Relaxed structures: Fd-3m LiGa(110) on Pbcn AlTaO4(010)

3 cells of LiGa(110) on 4 of AlTaO4(010), with [1-10] along [100]; the film is strained by +3.1% and +2.8% in the plane and −0.8% along its normal. The learned potential PET-MAD placed the film on the substrate, for up to three pairs of terminations. DFT then relaxed up to 6 Å on each side of the interface, with the rest of the substrate held and the rest of the film rigid, and the same atoms of each slab alone.

The interface (32 Al, 36 Ga, 36 Li, 128 O and 32 Ta atoms), relaxed in r2SCAN+rVV10:
264
Lattice="4.4625 0 0 0 18.9951 0 0 0 48" pbc="T T F"
O 3.284 2.503 6.725
O 1.181 4.622 6.724
O 3.284 7.251 6.725
O 1.181 9.371 6.724
O 3.284 12 6.725
O 1.181 14.12 6.724
O 3.284 16.749 6.725
O 1.181 18.869 6.724
Al 0 1.188 7.086
Al 0 5.936 7.086
Al 0 10.685 7.086
Al 0 15.434 7.086
Ta 2.231 3.562 7.906
Ta 2.231 8.311 7.906
Ta 2.231 13.06 7.906
Ta 2.231 17.809 7.906
O 3.498 0.291 8.266
O 0.965 2.085 8.265
O 3.498 5.04 8.266
O 0.965 6.834 8.265
O 3.498 9.789 8.266
O 0.965 11.583 8.265
O 3.498 14.537 8.266
O 0.965 16.332 8.265
O 3.224 2.721 9.644
O 1.238 4.404 9.644
O 3.224 7.47 9.644
O 1.238 9.152 9.644
O 3.224 12.219 9.644
O 1.238 13.901 9.644
O 3.224 16.968 9.644
O 1.238 18.65 9.644
Ta 4.462 1.187 9.946
Ta 4.462 5.936 9.946
Ta 4.462 10.685 9.946
Ta 4.462 15.434 9.946
Al 2.231 3.561 11.012
Al 2.231 8.31 11.012
Al 2.231 13.059 11.012
Al 2.231 17.808 11.012
O 3.275 0.355 11.152
O 1.19 2.018 11.151
O 3.275 5.104 11.152
O 1.19 6.766 11.151
O 3.275 9.853 11.152
O 1.19 11.515 11.151
O 3.275 14.602 11.152
O 1.19 16.264 11.151
O 3.27 2.737 12.43
O 1.193 4.386 12.43
O 3.27 7.486 12.43
O 1.193 9.134 12.43
O 3.27 12.235 12.43
O 1.193 13.883 12.43
O 3.27 16.984 12.43
O 1.193 18.632 12.43
Al 2.231 1.187 12.517
Al 2.231 5.936 12.517
Al 2.231 10.685 12.517
Al 2.231 15.434 12.517
Ta 0 3.562 13.681
Ta 0 8.31 13.681
Ta 0 13.059 13.681
Ta 0 17.808 13.681
O 3.242 0.387 13.895
O 1.221 1.987 13.895
O 3.242 5.136 13.895
O 1.221 6.736 13.895
O 3.242 9.885 13.895
O 1.221 11.485 13.895
O 3.242 14.634 13.895
O 1.221 16.233 13.895
O 3.452 2.762 15.308
O 1.01 4.362 15.308
O 3.452 7.51 15.308
O 1.01 9.11 15.308
O 3.452 12.259 15.308
O 1.01 13.859 15.308
O 3.452 17.008 15.308
O 1.01 18.608 15.308
Ta 2.231 1.187 15.522
Ta 2.231 5.936 15.522
Ta 2.231 10.685 15.522
Ta 2.231 15.434 15.522
Al 0 3.562 16.686
Al 0 8.31 16.686
Al 0 13.059 16.686
Al 0 17.808 16.686
O 3.424 0.363 16.773
O 1.039 2.011 16.773
O 3.424 5.112 16.773
O 1.039 6.76 16.773
O 3.424 9.861 16.773
O 1.039 11.509 16.773
O 3.424 14.609 16.773
O 1.039 16.258 16.773
Al 0 1.187 18.147
O 3.424 2.737 18.059
O 1.039 4.386 18.059
Al 0 5.936 18.147
O 3.424 7.486 18.059
O 1.039 9.134 18.059
Al 0 10.685 18.147
O 3.424 12.235 18.059
O 1.039 13.883 18.059
Al 0 15.434 18.147
O 3.424 16.984 18.059
O 1.039 18.632 18.059
Ta 2.231 3.562 19.311
Ta 2.231 8.31 19.311
Ta 2.231 13.059 19.311
Ta 2.231 17.808 19.311
O 3.452 0.387 19.524
O 1.01 1.987 19.524
O 3.452 5.136 19.524
O 1.01 6.736 19.524
O 3.452 9.885 19.524
O 1.01 11.485 19.524
O 3.452 14.634 19.524
O 1.01 16.233 19.524
O 3.242 2.762 20.938
O 1.221 4.362 20.938
O 3.242 7.51 20.938
O 1.221 9.11 20.938
O 3.242 12.259 20.938
O 1.221 13.859 20.938
O 3.242 17.008 20.938
O 1.221 18.608 20.938
Ta 0 1.187 21.152
Ta 0 5.936 21.152
Ta 0 10.685 21.152
Ta 0 15.434 21.152
Al 2.231 3.562 22.316
Al 2.231 8.31 22.316
Al 2.231 13.059 22.316
Al 2.231 17.808 22.316
O 3.27 0.363 22.403
O 1.193 2.011 22.403
O 3.27 5.112 22.403
O 1.193 6.76 22.403
O 3.27 9.861 22.403
O 1.193 11.509 22.403
O 3.27 14.609 22.403
O 1.193 16.258 22.403
O 3.274 2.742 23.674
O 1.187 4.393 23.678
O 3.271 7.487 23.698
O 1.19 9.129 23.707
O 3.283 12.241 23.708
O 1.196 13.876 23.716
O 3.269 16.976 23.693
O 1.18 18.62 23.683
Al 2.227 1.185 23.753
Al 2.227 5.936 23.796
Al 2.234 10.686 23.793
Al 2.232 15.429 23.802
Ta 4.441 3.592 24.916
Ta 0.011 8.278 24.946
Ta 4.459 17.804 24.934
Ta 4.458 13.062 24.967
O 3.228 0.368 25.103
O 1.217 2.014 25.092
O 3.211 5.117 25.163
O 1.208 6.731 25.162
O 3.247 9.866 25.16
O 1.244 11.495 25.177
O 3.248 14.63 25.182
O 1.241 16.249 25.18
O 3.531 2.698 26.539
O 0.924 4.401 26.608
O 3.449 7.441 26.577
O 0.977 9.104 26.644
O 3.522 12.211 26.616
O 1.007 13.904 26.647
O 3.524 16.979 26.636
O 0.917 18.697 26.551
Ta 2.205 1.228 26.709
Ta 2.247 10.622 26.797
Ta 2.245 15.469 26.846
Ta 2.185 5.896 26.87
Al 4.416 3.488 27.921
Al 4.361 8.205 27.928
Al 0.031 13.02 27.932
Al 0.014 17.953 27.931
O 3.155 0.231 27.98
O 1.274 2.206 28.017
O 3.412 9.805 28.026
O 3.368 14.54 28.031
O 3.245 4.924 28.099
O 1.123 6.849 28.077
O 1.242 11.581 28.132
O 1.216 16.47 28.163
Li 0.03 15.461 29.318
Li 2.151 1.188 29.401
Li 0.03 10.536 29.426
Li 2.175 12.039 29.723
Li 2.065 17.231 29.816
Li 3.002 4.967 29.953
Ga 4.174 2.481 30.412
Ga 3.146 8.064 30.473
Ga 0.103 18.879 30.484
Ga 4.455 13.117 30.613
Ga 0.875 6.828 30.694
Ga 2.287 14.509 30.869
Ga 0.655 4.622 32.022
Li 2.487 0.218 32.1
Ga 2.732 9.864 32.323
Ga 2.722 3.235 32.477
Li 3.007 6.334 32.479
Ga 0.442 11.298 32.456
Li 0.499 8.45 32.613
Li 2.639 12.719 32.648
Li 0.164 14.774 32.574
Ga 2.44 16.29 32.631
Li 0.36 1.571 32.666
Ga 0.248 17.697 32.697
Li 0.405 3.494 34.619
Ga 2.645 8.173 34.62
Ga 2.63 1.811 34.698
Li 2.62 4.989 34.689
Ga 0.421 6.609 34.67
Li 2.627 11.271 34.709
Ga 0.39 12.915 34.696
Ga 2.565 14.484 34.689
Li 2.572 17.805 34.699
Ga 0.352 0.262 34.827
Li 0.393 9.801 34.759
Li 0.333 16.129 34.787
Li 2.615 0.303 36.898
Li 0.385 1.846 36.897
Ga 2.616 3.428 36.905
Ga 0.385 5.051 36.904
Li 2.615 6.634 36.898
Li 0.385 8.177 36.897
Ga 2.616 9.76 36.905
Ga 0.385 11.382 36.904
Li 2.615 12.966 36.898
Li 0.385 14.509 36.897
Ga 2.616 16.092 36.905
Ga 0.385 17.714 36.904
Li 0.381 3.416 39.009
Li 2.614 5.064 39.01
Li 0.381 9.748 39.009
Li 2.614 11.396 39.01
Li 0.381 16.08 39.009
Li 2.614 17.727 39.01
Ga 0.381 0.308 39.123
Ga 2.612 1.842 39.127
Ga 0.381 6.64 39.123
Ga 2.612 8.174 39.127
Ga 0.381 12.972 39.123
Ga 2.612 14.505 39.127
Ga 2.614 3.554 41.196
Ga 0.382 4.934 41.194
Ga 2.614 9.885 41.196
Ga 0.382 11.266 41.194
Ga 2.614 16.217 41.196
Ga 0.382 17.597 41.194
Li 2.608 0.117 41.43
Li 0.377 2.033 41.421
Li 2.608 6.448 41.43
Li 0.377 8.365 41.421
Li 2.608 12.78 41.43
Li 0.377 14.697 41.421

The strained slab of Fd-3m LiGa(110) alone (36 Ga and 36 Li atoms), relaxed in r2SCAN+rVV10:
72
Lattice="4.4625 0 0 0 18.9951 0 0 0 25.6" pbc="T T F"
Li 0.368 3.23 7.022
Li 2.6 5.196 7.038
Li 0.368 9.566 7.029
Li 2.599 11.535 7.029
Li 0.368 15.902 7.03
Li 2.599 17.861 7.03
Ga 0.368 0.362 7.391
Ga 2.6 1.737 7.391
Ga 0.369 6.696 7.392
Ga 2.6 8.068 7.392
Ga 0.368 13.032 7.391
Ga 2.6 14.405 7.39
Ga 2.601 3.458 9.416
Ga 0.369 4.972 9.412
Ga 2.601 9.792 9.413
Ga 0.37 11.307 9.412
Ga 2.601 16.124 9.417
Ga 0.369 17.638 9.416
Li 2.601 0.199 9.543
Li 0.37 1.903 9.541
Li 2.601 6.53 9.546
Li 0.37 8.236 9.543
Li 2.602 12.865 9.542
Li 0.37 14.569 9.544
Ga 0.368 0.242 11.68
Ga 2.6 1.86 11.681
Li 0.369 3.454 11.691
Li 2.6 4.979 11.694
Ga 0.368 6.573 11.68
Ga 2.599 8.192 11.681
Li 0.367 9.787 11.691
Li 2.599 11.312 11.692
Ga 0.368 12.905 11.68
Ga 2.599 14.523 11.681
Li 0.368 16.117 11.693
Li 2.599 17.644 11.694
Li 2.598 0.279 13.885
Li 0.369 1.822 13.884
Ga 2.6 3.405 13.892
Ga 0.369 5.027 13.891
Li 2.598 6.611 13.885
Li 0.369 8.154 13.884
Ga 2.6 9.736 13.892
Ga 0.369 11.359 13.891
Li 2.598 12.943 13.885
Li 0.369 14.486 13.884
Ga 2.6 16.068 13.892
Ga 0.369 17.691 13.891
Li 0.365 3.393 15.996
Li 2.597 5.041 15.997
Li 0.365 9.725 15.996
Li 2.597 11.372 15.997
Li 0.365 16.056 15.996
Li 2.597 17.704 15.997
Ga 0.364 0.285 16.11
Ga 2.596 1.819 16.114
Ga 0.364 6.617 16.11
Ga 2.596 8.15 16.114
Ga 0.364 12.948 16.11
Ga 2.596 14.482 16.114
Ga 2.598 3.53 18.183
Ga 0.365 4.911 18.181
Ga 2.598 9.862 18.183
Ga 0.365 11.242 18.181
Ga 2.598 16.194 18.183
Ga 0.365 17.574 18.181
Li 2.592 0.093 18.417
Li 0.36 2.01 18.408
Li 2.592 6.425 18.417
Li 0.36 8.341 18.408
Li 2.592 12.757 18.417
Li 0.36 14.673 18.408
